Relaxed crystal structures

TiV2N3 (Immm), relaxed in r2SCAN:
{"group": "Immm", "cell": {"a": 2.939, "b": 4.262, "c": 8.806}, "sites": [["Ti", "2a", 0, 0, 0], ["V", "4i", 0, 0, 0.3313], ["N", "4j", 0.5, 0, 0.1652], ["N", "2d", 0.5, 0, 0.5]]}

TiV2S3 (Pnma), no spin, relaxed in r2SCAN:
{"group": "Pnma", "cell": {"a": 5.987, "b": 9.906, "c": 5.748}, "sites": [["Ti", "4c", 0.0157, 0.25, 0.191], ["V", "8d", 0.013, 0.5773, 0.1831], ["S", "4c", 0.2239, 0.25, 0.5877], ["S", "8d", 0.2112, 0.581, 0.5741]]}

TiV2C2 (Immm), relaxed in PBEsol:
{"group": "Immm", "cell": {"a": 2.976, "b": 3.992, "c": 9.115}, "sites": [["Ti", "2a", 0, 0, 0], ["V", "4i", 0, 0, 0.3113], ["C", "4j", 0.5, 0, 0.1652]]}
